Relaxed structures from a DFT study of interstitial H near the interface of Si4O5N2 on Si(001)

They can include metastable forms and reference structures, such as a clean host or a free molecule. Learned potentials proposed many of the starting structures, and made any amorphous part.

A periodic cell (H7N22O54Si154, charge -1), relaxed in r2SCAN:
237
Lattice="11.5491 0 0 0 11.5491 0 -0.5436 -0.5228 28.8671" pbc="T T T"
O 11.092 7.344 0.132
O 3.305 11.348 0.342
O 0.412 11.421 0.3
H 7.323 6.444 0.364
Si 10.315 11.475 0.51
Si 2.235 3.586 0.632
Si 9.285 3.91 0.561
O 5.008 6.041 0.575
Si 4.949 11.264 0.621
Si 4.512 7.575 0.672
Si 5.257 3.327 0.789
Si 9.635 7.616 0.928
Si 2.232 7.653 1.028
Si 1.849 11.4 1.135
Si 9.56 1.855 1.811
O 5.539 8.081 1.839
Si 5.488 5.29 1.997
Si 1.797 5.562 2.001
Si 9.649 9.659 2.004
Si 5.511 1.496 2.11
Si 1.853 1.879 2.236
Si 9.394 5.658 2.153
Si 5.562 9.674 2.277
Si 1.824 9.48 2.406
Si 7.598 1.751 3.263
Si 11.362 1.907 3.411
Si 11.391 5.594 3.392
Si 7.42 5.665 3.367
Si 7.658 9.673 3.368
Si 3.663 5.586 3.484
Si 3.724 1.765 3.617
Si 11.375 9.536 3.576
Si 3.717 9.602 3.739
Si 7.513 3.706 4.703
Si 7.514 7.641 4.693
Si 7.601 -0.045 4.805
Si 11.398 -0.03 4.821
Si 11.39 3.756 4.849
Si 11.371 7.531 4.801
Si 3.713 3.724 4.908
Si 3.71 7.539 4.863
Si 3.666 -0.06 5.046
Si 9.423 3.74 6.15
Si 9.423 7.565 6.129
Si 5.681 -0.089 6.218
Si 9.489 -0.066 6.196
Si 1.758 3.72 6.231
Si 5.665 3.714 6.2
Si 1.747 7.566 6.181
Si 5.655 7.589 6.175
Si 1.703 -0.06 6.273
Si 5.661 5.661 7.548
Si 9.429 5.663 7.537
Si 1.725 9.51 7.532
Si 5.628 9.513 7.548
Si 9.458 9.511 7.506
Si 1.748 1.83 7.627
Si 5.644 1.807 7.586
Si 9.46 1.835 7.569
Si 1.759 5.663 7.577
Si 3.703 1.793 8.929
Si 7.547 1.796 8.947
Si 3.711 5.664 8.917
Si 7.544 5.662 8.949
Si 11.365 5.661 8.924
Si 3.661 9.527 8.872
Si 7.55 9.52 8.908
Si 11.37 9.517 8.901
Si 11.375 1.814 8.957
Si -0.166 -0.13 10.312
Si 3.67 -0.136 10.285
Si 7.533 -0.129 10.32
Si -0.166 3.727 10.299
Si 3.7 3.713 10.271
Si 7.53 3.716 10.284
Si -0.164 7.617 10.272
Si 3.671 7.627 10.257
Si 7.54 7.614 10.282
Si 1.78 3.686 11.643
Si 5.608 3.716 11.643
Si 9.445 3.673 11.626
Si 9.472 7.634 11.632
Si 5.592 7.687 11.615
Si 1.772 -0.143 11.69
Si 5.573 -0.134 11.667
Si 9.464 -0.128 11.686
Si 1.755 7.587 11.658
Si 9.487 5.643 12.852
Si 5.544 5.725 12.861
Si 5.568 1.783 13.026
Si 1.76 5.614 12.971
Si 1.752 1.78 13.069
Si 9.447 1.785 13.064
Si 1.807 9.488 13.086
Si 5.62 9.549 13.119
Si 9.455 9.52 13.082
Si 7.522 5.799 14.056
Si -0.209 5.464 14.261
Si 3.698 5.696 14.321
Si 7.483 1.743 14.393
Si -0.148 9.441 14.412
Si -0.18 1.73 14.452
Si 3.679 1.83 14.451
Si 3.716 9.479 14.536
Si 7.56 9.645 14.525
Si 7.328 3.879 15.295
Si -0.125 7.385 15.548
Si 7.531 7.57 15.607
Si -0.187 -0.217 15.826
Si 3.733 -0.087 15.835
Si -0.265 3.634 15.847
Si 3.612 3.828 15.759
Si 3.735 7.493 15.888
Si 7.616 0.001 16.074
Si 9.062 3.873 16.762
Si 5.624 4.463 16.813
Si 9.483 7.098 16.795
Si 1.686 6.895 16.948
Si 1.745 0.184 17.047
Si 5.781 6.817 16.966
H 1.731 1.683 17.062
Si 1.702 4.385 17.082
Si 5.574 -0.038 17.337
N 9.275 5.441 17.427
Si 9.673 -0.029 17.496
O 8.296 2.772 17.79
O 5.359 10.117 18.244
O 1.375 7.853 18.254
N 5.639 1.354 18.445
O 6.038 3.963 18.36
N 9.758 7.642 18.436
O 6.278 6.987 18.525
O 9.459 10.24 18.475
O 10.231 1.129 18.552
Si 6.895 2.606 18.622
O 1.979 3.711 18.563
Si 9.68 6.013 18.968
Si 1.837 -0.052 19.385
Si 9.37 8.944 19.443
O 11.115 5.445 19.469
N 3.554 -0.102 19.638
O 3.411 8.67 19.605
Si 4.428 9.942 19.594
Si 1.799 8.377 19.718
Si 4.53 1.326 19.812
Si 7.122 7.066 19.914
N 1.034 1.492 19.969
Si 1.913 3.043 20.047
N 7.786 8.669 20.042
Si 10.855 1.33 20.059
O 7.4 2.315 20.121
N 8.465 5.921 20.143
N 1.175 9.994 20.075
N 3.472 2.527 20.589
O 1.337 7.101 20.702
O 7.553 -0.302 20.833
Si 0.416 5.699 20.836
O 10.36 9.03 20.776
O 10.587 -0.005 20.919
O 10.135 2.507 20.919
O 5.413 9.708 20.855
O 1.315 4.303 20.979
H 6.122 6.833 20.954
Si 7.021 9.742 21.122
Si -0.118 10.197 21.201
Si 7.04 1.186 21.254
N 5.359 1.164 21.359
Si 8.993 5.654 21.757
N 10.726 5.859 22.045
H 2.894 0.512 22.096
Si 3.868 1.606 22.095
Si 9.243 2.678 22.293
O 8.611 4.162 22.255
O 7.98 1.662 22.475
O 8.098 6.717 22.579
O 7.362 9.283 22.648
O 0.522 10.385 22.682
O 5.644 7.501 23.353
Si 7.246 7.829 23.385
O 10.153 2.432 23.591
O 3.935 2.035 23.662
H 1.552 5.304 23.65
Si 10.92 6.189 23.74
O 10.723 7.801 23.949
H 7.217 4.29 24.246
Si 0.976 10.879 24.19
N 0.83 5.505 24.331
O 3.179 8.086 24.318
O 2.482 -0.071 24.38
O 9.655 5.575 24.555
O 0.013 0.532 24.66
Si 4.669 7.502 24.652
Si 3.564 1.021 24.93
Si 10.433 1.637 24.971
N 7.813 7.712 24.997
N 7.114 4.885 25.053
N 0.834 9.451 25.117
O 4.541 5.944 25.152
Si 10.844 8.733 25.279
O 4.899 0.238 25.404
Si 8.334 6.038 25.42
O 9.758 9.911 25.42
Si 2.166 8.491 25.548
O 9.136 0.883 25.584
N 5.313 8.583 25.825
O 10.924 2.733 26.031
Si 5.697 5.109 25.985
Si 1.339 5.555 25.984
O 3.017 1.936 26.143
Si 6.996 8.736 26.146
N 7.238 10.475 26.08
O 1.846 7.07 26.267
Si 8.856 10.977 26.255
O 2.477 4.47 26.385
O 10.807 7.811 26.591
O 2.915 9.415 26.632
Si 5.91 -0.113 26.65
N 5.097 3.657 26.72
Si 3.409 3.288 26.996
N -0.013 5.227 26.984
O 6.247 6.145 27.064
N 8.799 6.052 27.065
Si 4.399 9.101 27.166
O 6.465 1.277 27.269
Si -0.38 3.596 27.365
Si 10.413 6.463 27.417
O 7.32 8.297 27.671
O 9.233 11.005 27.84
Si 6.108 2.765 27.853
N 5.057 10.537 27.873
Si 7.482 6.667 28.116
O 0.794 2.828 28.158
O 4.299 7.916 28.234
O 7.511 3.402 28.341
O 9.988 3.594 28.434
H 1.25 7.416 28.523
N 3.233 2.995 28.718

A periodic cell (H7N22O54Si154, charge +1), relaxed in r2SCAN:
237
Lattice="11.5491 0 0 0 11.5491 0 -0.5436 -0.5228 28.8671" pbc="T T T"
O 10.846 7.335 0.118
O 3.314 11.326 0.326
O 0.411 11.369 0.288
H 8.2 7.163 0.442
Si 9.281 3.842 0.541
Si 10.324 11.463 0.476
O 5.185 6.032 0.584
Si 4.955 11.253 0.628
Si 2.193 3.558 0.664
Si 4.579 7.533 0.655
Si 5.19 3.283 0.813
Si 2.282 7.58 1.024
Si 1.858 11.36 1.121
Si 9.743 7.496 1.288
Si 9.555 1.805 1.814
O 5.556 8.074 1.843
Si 5.488 5.232 2.029
Si 1.816 5.518 2.038
Si 9.562 9.679 2.005
Si 5.489 1.462 2.13
Si 1.846 1.828 2.241
Si 9.418 5.458 2.273
Si 5.537 9.665 2.29
Si 1.832 9.428 2.377
Si 7.58 1.721 3.268
Si 11.36 1.861 3.414
Si 7.399 5.609 3.427
Si 7.606 9.65 3.419
Si 11.449 5.54 3.471
Si 3.675 5.562 3.516
Si 11.371 9.461 3.545
Si 3.707 1.727 3.637
Si 3.697 9.57 3.75
Si 7.509 3.648 4.744
Si 7.51 7.606 4.726
Si 7.587 -0.059 4.834
Si 11.366 7.495 4.837
Si 11.368 11.461 4.804
Si 3.713 3.686 4.923
Si 11.392 3.682 4.891
Si 3.709 7.515 4.881
Si 3.649 11.452 5.06
Si 9.481 -0.106 6.209
Si 5.654 3.673 6.227
Si 9.421 3.697 6.181
Si 1.751 7.533 6.203
Si 9.416 7.53 6.157
Si 5.646 7.556 6.199
Si 5.662 11.427 6.235
Si 1.679 -0.111 6.268
Si 1.765 3.678 6.255
Si 1.716 9.476 7.548
Si 9.451 9.479 7.526
Si 1.734 1.779 7.632
Si 5.635 1.768 7.606
Si 9.46 1.791 7.589
Si 1.753 5.626 7.593
Si 5.657 5.625 7.565
Si 9.426 5.626 7.558
Si 5.625 9.482 7.565
Si 3.69 1.752 8.937
Si 3.706 5.632 8.93
Si 11.362 5.63 8.941
Si 3.656 9.495 8.883
Si 7.544 9.489 8.925
Si 11.365 9.484 8.918
Si 7.542 1.758 8.96
Si 11.372 1.779 8.974
Si 7.539 5.629 8.964
Si -0.169 -0.162 10.326
Si 3.667 -0.17 10.297
Si 7.529 -0.161 10.335
Si -0.169 3.695 10.31
Si 3.691 3.677 10.275
Si 7.527 3.681 10.291
Si -0.168 7.586 10.286
Si 3.666 7.595 10.266
Si 7.537 7.582 10.295
Si 9.441 3.643 11.632
Si 1.777 3.657 11.649
Si 5.603 3.684 11.644
Si 9.468 7.606 11.643
Si 5.588 7.66 11.623
Si 1.77 -0.172 11.699
Si 5.57 -0.162 11.676
Si 9.461 -0.156 11.696
Si 1.753 7.559 11.667
Si 9.484 5.613 12.856
Si 5.54 5.695 12.861
Si 5.566 1.756 13.03
Si 1.759 5.586 12.975
Si 1.751 1.754 13.073
Si 9.447 1.759 13.07
Si 1.808 9.461 13.091
Si 5.619 9.522 13.125
Si 9.453 9.493 13.089
Si 7.518 5.773 14.056
Si -0.211 5.435 14.262
Si 3.696 5.671 14.322
Si 7.482 1.721 14.395
Si -0.148 9.418 14.411
Si -0.18 1.707 14.454
Si 3.677 1.809 14.451
Si 3.716 9.458 14.54
Si 7.559 9.624 14.528
Si 7.327 3.855 15.298
Si -0.124 7.361 15.539
Si 7.527 7.548 15.603
Si -0.181 -0.239 15.821
Si 3.738 -0.104 15.833
Si -0.264 3.61 15.849
Si 3.611 3.805 15.76
Si 3.732 7.472 15.884
Si 7.621 -0.017 16.072
Si 9.065 3.852 16.761
Si 5.622 4.442 16.812
Si 9.485 7.08 16.783
Si 1.684 6.875 16.941
Si 1.749 0.172 17.039
Si 5.775 6.796 16.957
H 1.732 1.67 17.055
Si 1.702 4.369 17.078
Si 5.581 -0.048 17.331
N 9.281 5.424 17.42
Si 9.681 -0.044 17.486
O 8.302 2.756 17.797
O 1.369 7.838 18.244
O 5.362 10.104 18.232
O 6.039 3.951 18.36
N 9.77 7.628 18.424
O 10.242 1.112 18.542
N 5.652 1.338 18.451
O 6.268 6.973 18.519
O 9.472 10.23 18.472
Si 6.899 2.597 18.624
O 1.98 3.708 18.565
Si 9.694 6 18.953
Si 1.843 -0.061 19.375
Si 9.383 8.93 19.429
O 11.123 5.429 19.466
N 3.558 -0.112 19.637
O 3.412 8.658 19.587
Si 4.425 9.931 19.573
Si 1.802 8.367 19.702
Si 4.538 1.313 19.81
Si 7.127 7.06 19.891
Si 10.865 1.317 20.045
N 1.042 1.481 19.966
Si 1.919 3.032 20.042
N 7.795 8.659 20.022
O 7.398 2.322 20.132
N 8.473 5.919 20.131
N 1.18 9.983 20.067
N 3.481 2.519 20.588
O 1.344 7.093 20.694
O 7.557 -0.304 20.816
Si 0.438 5.69 20.82
O 10.362 9.019 20.775
O 5.411 9.697 20.836
O 10.6 -0.008 20.927
O 10.14 2.5 20.898
O 1.319 4.287 20.988
H 6.143 6.832 20.951
Si 7.017 9.742 21.076
Si -0.112 10.187 21.187
Si 7.043 1.181 21.251
N 5.363 1.151 21.369
Si 9.001 5.633 21.729
N 10.735 5.853 22.033
H 2.891 0.518 22.107
Si 3.871 1.607 22.087
O 8.613 4.15 22.244
Si 9.248 2.666 22.264
O 7.997 1.643 22.474
O 8.097 6.672 22.592
O 7.337 9.27 22.614
O 0.528 10.355 22.683
Si 7.224 7.816 23.314
O 5.63 7.456 23.357
O 10.178 2.453 23.562
O 3.931 2.046 23.663
H 1.296 4.789 23.721
Si 10.951 6.164 23.709
O 10.773 7.755 24.032
Si 0.998 10.882 24.164
H 7.102 4.338 24.277
N 0.849 5.474 24.317
O 3.197 8.105 24.342
O 2.509 -0.089 24.382
O 9.661 5.537 24.504
O 0.048 0.548 24.632
Si 4.678 7.517 24.662
Si 3.56 1.035 24.921
Si 10.486 1.669 24.932
N 7.813 7.733 24.936
N 7.081 4.924 25.101
N 0.851 9.481 25.141
O 4.547 5.995 25.27
Si 8.351 6.061 25.288
Si 10.873 8.755 25.307
O 4.902 0.283 25.44
O 9.76 9.918 25.402
O 9.199 0.932 25.597
Si 2.172 8.506 25.556
N 5.358 8.598 25.827
O 11.011 2.778 25.976
Si 5.665 5.09 26.046
Si 1.327 5.557 25.97
Si 7.036 8.836 26.03
N 7.26 10.549 26.035
O 2.983 1.938 26.138
O 1.786 7.084 26.241
Si 8.892 11.023 26.224
O 2.446 4.471 26.411
Si 5.923 -0.071 26.662
N 5.065 3.642 26.747
O 10.796 7.89 26.673
O 2.94 9.384 26.666
Si 3.368 3.272 27.007
N -0.032 5.258 27.007
N 8.798 6.099 26.959
Si 4.435 9.107 27.174
O 6.503 1.303 27.309
Si -0.405 3.608 27.342
O 6.18 6.024 27.293
Si 10.402 6.495 27.384
O 7.434 8.355 27.566
Si 7.494 6.756 27.798
O 9.231 11.004 27.819
Si 6.061 2.761 27.907
N 5.099 10.537 27.883
O 0.701 2.844 28.222
O 4.375 7.897 28.229
O 9.858 3.588 28.288
O 7.399 3.492 28.475
H 1.185 7.284 28.545
N 3.18 2.99 28.727

A periodic cell (H7N22O54Si154, charge +1), relaxed in r2SCAN:
237
Lattice="11.5491 0 0 0 11.5491 0 -0.5436 -0.5228 28.8671" pbc="T T T"
O 10.888 7.287 0.141
O 0.398 11.35 0.285
O 3.309 11.327 0.312
Si 10.306 11.392 0.477
O 5.158 6.034 0.589
Si 4.569 7.544 0.64
Si 4.951 11.256 0.617
Si 2.245 3.556 0.659
Si 9.412 3.814 0.67
Si 5.26 3.319 0.839
Si 9.456 7.459 0.995
Si 2.27 7.593 1.002
Si 1.851 11.349 1.108
Si 9.543 1.733 1.828
O 5.552 8.08 1.825
Si 5.486 5.273 2.05
Si 1.81 5.527 2.011
Si 9.553 9.581 1.965
Si 5.499 1.466 2.118
Si 1.847 1.824 2.22
Si 9.372 5.546 2.251
Si 5.534 9.669 2.284
Si 1.823 9.425 2.371
Si 7.571 1.721 3.283
Si 11.366 1.864 3.409
Si 7.388 5.614 3.442
Si 11.423 5.557 3.425
Si 7.614 9.656 3.391
Si 3.653 5.566 3.511
Si 11.346 9.455 3.509
Si 3.706 1.733 3.62
Si 3.69 9.57 3.735
Si 7.497 3.651 4.748
Si 7.505 7.622 4.718
Si 7.585 -0.071 4.83
Si 11.359 7.502 4.811
Si 11.364 11.447 4.78
Si 3.701 3.688 4.914
Si 11.377 3.705 4.86
Si 3.703 7.52 4.875
Si 3.649 11.454 5.043
Si 9.415 7.535 6.143
Si 1.674 -0.107 6.247
Si 9.483 -0.103 6.197
Si 1.748 3.684 6.236
Si 5.64 3.673 6.223
Si 9.417 3.703 6.17
Si 1.74 7.535 6.187
Si 5.642 7.559 6.19
Si 5.657 11.428 6.226
Si 9.421 5.632 7.546
Si 1.711 9.48 7.531
Si 9.45 9.482 7.515
Si 1.724 1.783 7.613
Si 5.627 1.767 7.599
Si 9.457 1.794 7.576
Si 1.746 5.63 7.579
Si 5.65 5.629 7.557
Si 5.619 9.484 7.557
Si 3.679 1.755 8.924
Si 7.538 1.762 8.948
Si 3.698 5.635 8.918
Si 11.357 5.633 8.93
Si 3.648 9.498 8.872
Si 7.541 9.492 8.913
Si 11.363 9.489 8.906
Si 11.367 1.782 8.963
Si 7.535 5.632 8.954
Si -0.172 -0.159 10.316
Si 3.659 -0.166 10.286
Si 7.526 -0.158 10.324
Si -0.173 3.698 10.299
Si 3.685 3.679 10.264
Si 7.523 3.684 10.281
Si -0.171 7.59 10.275
Si 3.66 7.599 10.256
Si 7.533 7.585 10.284
Si 9.438 3.646 11.622
Si 1.772 3.66 11.64
Si 5.598 3.687 11.633
Si 9.465 7.609 11.632
Si 5.583 7.663 11.612
Si 1.765 -0.169 11.691
Si 5.565 -0.159 11.664
Si 9.458 -0.153 11.686
Si 1.749 7.562 11.659
Si 9.481 5.617 12.846
Si 5.537 5.698 12.851
Si 5.563 1.759 13.02
Si 1.756 5.589 12.966
Si 1.748 1.757 13.064
Si 9.444 1.762 13.06
Si 1.804 9.465 13.084
Si 5.615 9.526 13.114
Si 9.45 9.497 13.079
Si 7.515 5.776 14.046
Si -0.214 5.439 14.253
Si 3.693 5.674 14.313
Si -0.183 1.71 14.445
Si 7.48 1.724 14.386
Si 3.675 1.812 14.443
Si -0.151 9.421 14.403
Si 3.713 9.461 14.532
Si 7.556 9.626 14.518
Si 7.326 3.858 15.29
Si -0.125 7.365 15.531
Si 7.526 7.55 15.594
Si -0.184 -0.236 15.815
Si 3.737 -0.101 15.825
Si -0.265 3.613 15.84
Si 3.611 3.808 15.752
Si 3.73 7.475 15.877
Si 7.621 -0.015 16.063
Si 9.064 3.856 16.752
Si 5.622 4.444 16.806
Si 9.484 7.084 16.775
Si 5.775 6.798 16.949
Si 1.682 6.878 16.934
Si 1.748 0.172 17.033
H 1.731 1.671 17.051
Si 1.701 4.372 17.07
Si 5.581 -0.046 17.322
N 9.281 5.428 17.41
Si 9.68 -0.042 17.481
O 8.303 2.759 17.789
O 1.366 7.84 18.238
O 5.362 10.106 18.223
N 5.653 1.338 18.443
O 6.04 3.951 18.355
N 9.77 7.63 18.418
O 10.239 1.115 18.539
O 6.27 6.975 18.511
O 9.472 10.233 18.469
Si 6.902 2.598 18.617
O 1.979 3.708 18.557
Si 9.695 6.002 18.945
Si 1.843 -0.06 19.369
Si 9.383 8.932 19.424
O 11.125 5.431 19.458
N 3.558 -0.11 19.63
O 3.411 8.66 19.578
Si 4.425 9.931 19.564
Si 1.801 8.368 19.696
Si 4.54 1.313 19.802
Si 7.128 7.057 19.883
Si 10.866 1.318 20.041
N 1.043 1.481 19.96
Si 1.92 3.032 20.033
N 7.795 8.657 20.018
O 7.403 2.318 20.124
N 8.476 5.916 20.122
N 1.181 9.985 20.066
N 3.481 2.52 20.578
O 1.346 7.094 20.687
O 7.556 -0.307 20.815
Si 0.439 5.691 20.812
O 10.363 9.02 20.771
O 5.409 9.696 20.828
O 10.598 -0.007 20.921
O 10.147 2.499 20.901
H 6.144 6.829 20.942
O 1.321 4.288 20.98
Si 7.015 9.739 21.071
Si 7.045 1.179 21.245
Si -0.112 10.189 21.184
N 5.365 1.154 21.361
Si 9.003 5.629 21.721
N 10.737 5.851 22.025
H 2.895 0.519 22.102
Si 3.873 1.611 22.077
O 8.613 4.147 22.237
Si 9.25 2.665 22.264
O 8 1.64 22.469
O 8.093 6.666 22.578
O 7.327 9.263 22.609
O 0.523 10.367 22.682
Si 7.228 7.807 23.306
O 5.635 7.434 23.36
O 10.174 2.458 23.57
O 3.929 2.054 23.653
H 1.299 4.786 23.709
Si 10.952 6.161 23.703
O 10.784 7.753 24.028
Si 0.994 10.888 24.165
H 7.054 4.371 24.33
N 0.852 5.467 24.309
O 3.205 8.102 24.334
O 2.504 -0.076 24.383
O 9.657 5.538 24.488
O 0.049 0.556 24.643
Si 4.69 7.534 24.666
Si 3.564 1.043 24.91
Si 10.479 1.67 24.938
N 7.823 7.732 24.923
N 0.855 9.483 25.137
N 7.104 4.92 25.18
O 4.581 6.041 25.346
Si 8.371 6.078 25.309
Si 10.88 8.748 25.308
O 4.907 0.288 25.421
O 9.769 9.915 25.402
Si 2.178 8.51 25.546
O 9.191 0.93 25.596
N 5.367 8.627 25.811
O 10.976 2.774 26.004
Si 1.339 5.559 25.958
Si 7.049 8.833 26.018
N 7.265 10.553 26.01
O 3.012 1.951 26.138
Si 5.7 5.162 26.134
O 1.792 7.086 26.226
Si 8.894 11.016 26.221
O 2.471 4.483 26.399
Si 5.925 -0.087 26.637
O 10.803 7.878 26.67
O 2.948 9.387 26.654
N 5.079 3.675 26.752
Si 3.381 3.287 27.007
N -0.002 5.248 27.007
N 8.825 6.069 26.965
Si 4.444 9.11 27.164
O 6.5 1.303 27.285
Si -0.35 3.606 27.355
O 6.272 6.017 27.408
Si 10.431 6.485 27.41
O 7.457 8.377 27.533
H 7.98 4.091 27.558
O 9.223 11.003 27.816
Si 6.049 2.753 27.853
Si 7.594 6.804 27.949
N 5.101 10.544 27.872
O 0.792 2.837 28.181
O 7.551 3.514 28.238
O 4.384 7.891 28.206
O 9.95 3.58 28.378
H 1.191 7.31 28.519
N 3.249 2.992 28.731

A periodic cell (H7N22O54Si154, charge +1), relaxed in r2SCAN:
237
Lattice="11.5491 0 0 0 11.5491 0 -0.5436 -0.5228 28.8671" pbc="T T T"
O 10.899 7.229 0.156
Si 9.299 3.547 0.269
O 3.315 11.341 0.321
O 0.416 11.371 0.289
Si 10.327 11.42 0.493
O 5.116 6.027 0.578
Si 4.572 7.551 0.641
Si 4.957 11.252 0.616
Si 2.148 3.592 0.695
Si 5.11 3.265 0.805
Si 9.473 7.534 0.976
Si 2.274 7.624 1.006
Si 1.862 11.373 1.119
H 9.638 4.779 1.241
Si 9.576 1.754 1.829
O 5.55 8.065 1.842
Si 5.436 5.225 2.006
Si 1.815 5.573 2.04
Si 9.578 9.628 1.97
Si 5.471 1.459 2.128
Si 1.856 1.842 2.248
Si 5.54 9.662 2.277
Si 1.834 9.449 2.382
Si 9.42 5.81 2.469
Si 7.566 1.74 3.254
Si 11.379 1.891 3.422
Si 7.338 5.585 3.429
Si 7.622 9.663 3.379
Si -0.059 5.612 3.516
Si 3.663 5.579 3.528
Si 11.361 9.484 3.523
Si 3.707 1.73 3.651
Si 3.705 9.581 3.742
Si 7.513 7.624 4.705
Si 7.59 -0.057 4.812
Si 11.366 -0.076 4.793
Si 7.505 3.645 4.754
Si 3.707 3.696 4.925
Si 11.386 3.718 4.89
Si 3.715 7.534 4.885
Si 11.383 7.559 4.869
Si 3.65 11.454 5.064
Si 5.669 -0.112 6.226
Si 9.479 -0.091 6.196
Si 5.647 3.678 6.23
Si 9.419 3.713 6.183
Si 9.414 7.548 6.155
Si 1.768 7.56 6.222
Si 5.654 7.565 6.195
Si 1.675 -0.096 6.263
Si 1.761 3.694 6.256
Si 9.447 9.497 7.521
Si 1.733 1.791 7.628
Si 5.635 1.772 7.604
Si 9.459 1.801 7.583
Si 1.755 5.641 7.594
Si 5.66 5.635 7.562
Si 9.425 5.643 7.556
Si 1.721 9.5 7.557
Si 5.634 9.494 7.559
Si 3.689 1.761 8.932
Si 3.709 5.642 8.927
Si 11.362 5.642 8.938
Si 3.664 9.51 8.882
Si 7.546 9.502 8.924
Si 11.363 9.496 8.914
Si 7.543 1.768 8.955
Si 11.371 1.788 8.969
Si 7.54 5.641 8.962
Si -0.17 -0.152 10.322
Si 3.67 -0.158 10.296
Si 7.53 -0.149 10.333
Si -0.17 3.704 10.303
Si 3.694 3.685 10.269
Si 7.528 3.69 10.285
Si -0.169 7.597 10.282
Si 3.669 7.607 10.261
Si 7.538 7.593 10.291
Si 1.777 3.664 11.641
Si 5.605 3.691 11.637
Si 9.442 3.65 11.626
Si 9.469 7.614 11.639
Si 5.59 7.668 11.619
Si 1.77 -0.165 11.694
Si 5.573 -0.152 11.674
Si 9.462 -0.148 11.693
Si 1.754 7.567 11.661
Si 9.483 5.619 12.848
Si 5.542 5.701 12.853
Si 5.569 1.765 13.025
Si 1.759 5.592 12.966
Si 1.751 1.761 13.065
Si 9.447 1.767 13.064
Si 1.808 9.469 13.086
Si 5.621 9.53 13.12
Si 9.453 9.501 13.084
Si 7.519 5.777 14.049
Si -0.211 5.438 14.252
Si 3.697 5.674 14.312
Si -0.18 1.71 14.445
Si 7.484 1.726 14.389
Si 3.68 1.815 14.441
Si -0.148 9.423 14.406
Si 3.716 9.463 14.533
Si 7.56 9.629 14.524
Si 7.328 3.859 15.29
Si -0.125 7.363 15.528
Si 7.528 7.551 15.595
Si -0.183 -0.234 15.817
Si 3.741 -0.097 15.821
Si -0.263 3.612 15.84
Si 3.614 3.808 15.752
Si 3.734 7.474 15.873
Si 7.623 -0.012 16.066
Si 9.065 3.851 16.753
Si 5.624 4.444 16.807
Si 9.485 7.079 16.773
Si 5.775 6.799 16.948
Si 1.685 6.869 16.922
Si 1.751 0.184 17.023
H 1.734 1.683 17.032
Si 1.703 4.367 17.068
Si 5.582 -0.043 17.32
N 9.281 5.423 17.408
Si 9.679 -0.044 17.486
O 8.305 2.754 17.789
O 1.369 7.828 18.224
O 5.363 10.106 18.214
N 5.652 1.34 18.441
O 6.043 3.952 18.353
N 9.767 7.625 18.413
O 6.266 6.978 18.509
O 9.464 10.224 18.462
O 10.236 1.099 18.556
Si 6.902 2.597 18.618
O 1.98 3.708 18.555
Si 9.69 5.998 18.944
Si 1.844 -0.059 19.353
Si 9.379 8.925 19.419
O 11.119 5.428 19.457
N 3.558 -0.112 19.62
O 3.415 8.655 19.563
Si 4.424 9.93 19.555
Si 1.805 8.362 19.678
Si 4.537 1.313 19.8
Si 7.122 7.057 19.884
N 1.044 1.479 19.954
Si 1.916 3.032 20.033
N 7.792 8.656 20.017
N 1.179 9.979 20.022
Si 10.869 1.304 20.056
O 7.399 2.316 20.125
N 8.468 5.915 20.117
N 3.478 2.518 20.577
O 1.344 7.094 20.675
O 7.556 -0.307 20.812
Si 0.433 5.694 20.812
O 10.367 9.008 20.756
O 5.406 9.697 20.819
O 10.627 -0.02 20.95
O 10.141 2.485 20.905
H 6.133 6.83 20.939
O 1.312 4.287 20.977
Si 7.011 9.739 21.069
Si 7.041 1.177 21.246
Si -0.092 10.161 21.165
N 5.36 1.149 21.358
Si 8.994 5.634 21.719
N 10.728 5.864 22.021
H 2.886 0.517 22.093
Si 3.867 1.605 22.076
O 8.607 4.148 22.223
Si 9.241 2.667 22.264
O 7.992 1.64 22.471
O 8.085 6.677 22.568
O 7.31 9.265 22.607
O 0.597 10.263 22.642
Si 7.219 7.81 23.312
O 5.631 7.421 23.371
O 10.165 2.472 23.569
O 3.925 2.04 23.653
H 1.228 4.733 23.715
Si 10.932 6.163 23.704
O 10.766 7.746 24.068
Si 1.031 10.826 24.119
H 7.032 4.39 24.33
N 0.838 5.47 24.29
O 2.525 -0.11 24.376
O 3.211 8.085 24.352
O 0.038 0.485 24.487
O 9.633 5.528 24.472
Si 4.699 7.522 24.687
Si 3.572 1.02 24.909
Si 10.554 1.64 24.887
N 7.825 7.747 24.921
N 0.871 9.46 25.138
N 7.081 4.948 25.173
Si 8.36 6.081 25.311
Si 10.894 8.742 25.345
O 4.923 0.28 25.417
O 4.577 6.045 25.393
O 9.788 9.911 25.454
O 9.288 0.945 25.636
Si 2.183 8.478 25.563
N 5.376 8.643 25.81
O -0.282 2.697 25.884
Si 1.311 5.535 25.942
Si 7.061 8.847 26.023
N 7.288 10.574 26.024
O 3.014 1.918 26.141
Si 5.705 5.15 26.168
O 1.787 7.05 26.233
Si 8.92 11.036 26.243
O 2.42 4.437 26.371
Si 5.938 -0.071 26.645
O 10.859 7.887 26.719
O 2.946 9.353 26.679
N 5.049 3.678 26.785
N 8.834 6.139 26.948
Si 3.357 3.274 26.993
N -0.047 5.212 26.977
Si -0.401 3.55 27.239
Si 4.456 9.112 27.166
O 6.495 1.316 27.301
O 6.271 6.018 27.436
Si 10.429 6.48 27.407
O 7.438 8.385 27.547
O 9.22 11.034 27.847
Si 5.991 2.743 27.917
O 9.678 3.325 27.872
Si 7.599 6.799 27.938
N 5.101 10.553 27.873
O 4.411 7.901 28.222
O 0.537 2.877 28.358
H 1.179 7.321 28.526
O 7.311 3.449 28.576
N 3.105 2.993 28.709
